Relaxed structures: Fm-3m Au(111) on P6/mmm NbAu2(11-20)

12 cells of Au(111) on 4 of NbAu2(11-20), with [01-1] along [1-101]; the film is strained by +4.5% and −4.1% in the plane and −0.2% along its normal. The learned potential PET-MAD placed the film on the substrate, for up to three pairs of terminations. DFT then relaxed up to 6 Å on each side of the interface, with the rest of the substrate held and the rest of the film rigid, and the same atoms of each slab alone.

The interface (Au100Nb20), relaxed in r2SCAN+rVV10:
120
Lattice="2.7335 8.0547 0 -10.934 0 0 0 0 34.56" pbc="T T F"
Au -9.563 2.588 6.605
Au -6.829 2.588 6.605
Au -4.096 2.588 6.605
Au -1.362 2.588 6.605
Au -6.835 5.468 6.609
Au -4.101 5.468 6.609
Au -1.368 5.468 6.609
Au 1.366 5.468 6.609
Nb -8.199 0.003 6.938
Nb -5.465 0.003 6.938
Nb -2.732 0.003 6.938
Nb 0.002 0.003 6.938
Nb -8.204 4.029 8.97
Nb -5.47 4.029 8.97
Nb -2.737 4.029 8.97
Nb -0.003 4.029 8.97
Au -9.567 1.359 9.078
Au -6.834 1.359 9.078
Au -4.1 1.359 9.078
Au -1.367 1.359 9.078
Au -6.836 6.697 9.079
Au -4.102 6.697 9.079
Au -1.369 6.697 9.079
Au 1.365 6.697 9.079
Nb -8.2 0 11.377
Nb -5.467 0 11.377
Nb -2.734 0 11.377
Nb 0 0 11.377
Au -9.567 2.685 11.377
Au -6.834 2.685 11.377
Au -4.1 2.685 11.377
Au -1.367 2.685 11.377
Au -6.834 5.37 11.377
Au -4.1 5.37 11.377
Au -1.367 5.37 11.377
Au 1.367 5.37 11.377
Au -6.858 1.336 13.671
Au -4.117 1.311 13.672
Au -9.595 1.357 13.694
Au -1.39 1.359 13.715
Nb -8.194 4.029 13.686
Nb -5.47 4.028 13.675
Nb -2.739 4.024 13.722
Nb 0.006 4.026 13.737
Au -6.816 6.73 13.669
Au -4.077 6.707 13.683
Au -1.346 6.676 13.722
Au 1.381 6.724 13.691
Nb -8.186 0.01 15.95
Nb -5.505 0.015 15.947
Au -6.891 2.679 15.982
Au -4.168 2.667 15.967
Au -6.761 5.395 15.974
Au -4.035 5.397 16.023
Au 1.447 5.385 16.006
Nb -8.159 8.035 15.969
Nb -0.012 8.047 15.989
Au -9.628 2.644 16.056
Au -1.439 2.627 16.095
Au -1.295 5.415 16.117
Au -9.302 1.016 18.334
Au -5.473 4.15 18.301
Au -4.547 6.862 18.341
Au -1.289 0.414 18.376
Au -6.382 1.427 18.355
Au -8.332 3.733 18.353
Au -7.476 6.439 18.388
Au -1.582 7.488 18.359
Au -3.449 2.107 18.5
Au -0.321 3.112 18.538
Au -2.573 4.79 18.499
Au 0.555 5.773 18.532
Au -7.985 2.018 20.738
Au -7.062 4.701 20.735
Au -3.011 0.564 20.808
Au 0.014 1.354 20.791
Au -5.103 2.616 20.768
Au -2.122 3.265 20.819
Au 0.946 4.051 20.821
Au -4.191 5.296 20.772
Au -1.203 5.96 20.793
Au 1.861 6.749 20.806
Au -6.146 7.4 20.753
Au -3.243 7.973 20.767
Au -7.626 0.342 23.13
Au -4.665 1.013 23.13
Au -1.703 1.685 23.13
Au -9.676 2.356 23.13
Au -6.715 3.027 23.13
Au -3.753 3.698 23.13
Au -0.792 4.369 23.13
Au -8.765 5.041 23.13
Au -5.804 5.712 23.13
Au -2.842 6.383 23.13
Au 0.119 7.054 23.13
Au -7.854 7.726 23.13
Au -1.314 0.099 25.491
Au -9.287 0.771 25.491
Au -6.326 1.442 25.491
Au -3.365 2.113 25.491
Au -0.403 2.784 25.491
Au -8.376 3.455 25.491
Au -5.415 4.127 25.491
Au -2.453 4.798 25.491
Au 0.508 5.469 25.491
Au -7.465 6.14 25.491
Au -4.503 6.812 25.491
Au -1.542 7.483 25.491
Au -2.974 0.527 27.912
Au -0.013 1.198 27.912
Au -7.986 1.869 27.912
Au -5.024 2.541 27.912
Au -2.063 3.212 27.912
Au 0.898 3.883 27.912
Au -7.074 4.554 27.912
Au -4.113 5.226 27.912
Au -1.152 5.897 27.912
Au 1.809 6.568 27.912
Au -6.163 7.239 27.912
Au -3.202 7.91 27.912

The strained slab of Fm-3m Au(111) alone (Au60), relaxed in r2SCAN+rVV10:
60
Lattice="2.7335 8.0547 0 -10.934 0 0 0 0 23.04" pbc="T T F"
Au -1.332 0.27 6.808
Au -9.304 0.941 6.807
Au -6.344 1.612 6.807
Au -3.383 2.282 6.807
Au -0.42 2.954 6.807
Au -8.394 3.626 6.807
Au -5.432 4.296 6.807
Au -2.471 4.967 6.807
Au 0.491 5.639 6.807
Au -7.481 6.31 6.807
Au -4.521 6.981 6.808
Au -1.561 7.652 6.808
Au -2.969 0.638 9.171
Au -0.007 1.309 9.171
Au -7.98 1.98 9.171
Au -5.019 2.652 9.171
Au -2.057 3.322 9.171
Au 0.904 3.994 9.171
Au -7.069 4.665 9.171
Au -4.107 5.336 9.171
Au -1.146 6.007 9.171
Au 1.815 6.679 9.171
Au -6.158 7.35 9.171
Au -3.197 8.021 9.172
Au -7.581 0.346 11.521
Au -4.62 1.017 11.521
Au -1.658 1.688 11.521
Au -9.631 2.36 11.521
Au -6.67 3.031 11.521
Au -3.709 3.702 11.521
Au -0.747 4.373 11.521
Au -8.72 5.045 11.521
Au -5.759 5.716 11.521
Au -2.797 6.387 11.521
Au 0.164 7.058 11.521
Au -7.809 7.729 11.521
Au -1.269 0.103 13.882
Au -9.242 0.775 13.882
Au -6.281 1.446 13.882
Au -3.32 2.117 13.882
Au -0.358 2.788 13.882
Au -8.331 3.459 13.882
Au -5.37 4.131 13.882
Au -2.408 4.802 13.882
Au 0.553 5.473 13.882
Au -7.42 6.144 13.882
Au -4.458 6.816 13.882
Au -1.497 7.487 13.882
Au -2.929 0.531 16.303
Au 0.032 1.202 16.303
Au -7.941 1.873 16.303
Au -4.979 2.545 16.303
Au -2.018 3.216 16.303
Au 0.943 3.887 16.303
Au -7.029 4.558 16.303
Au -4.068 5.229 16.303
Au -1.107 5.901 16.303
Au 1.854 6.572 16.303
Au -6.118 7.243 16.303
Au -3.157 7.914 16.303
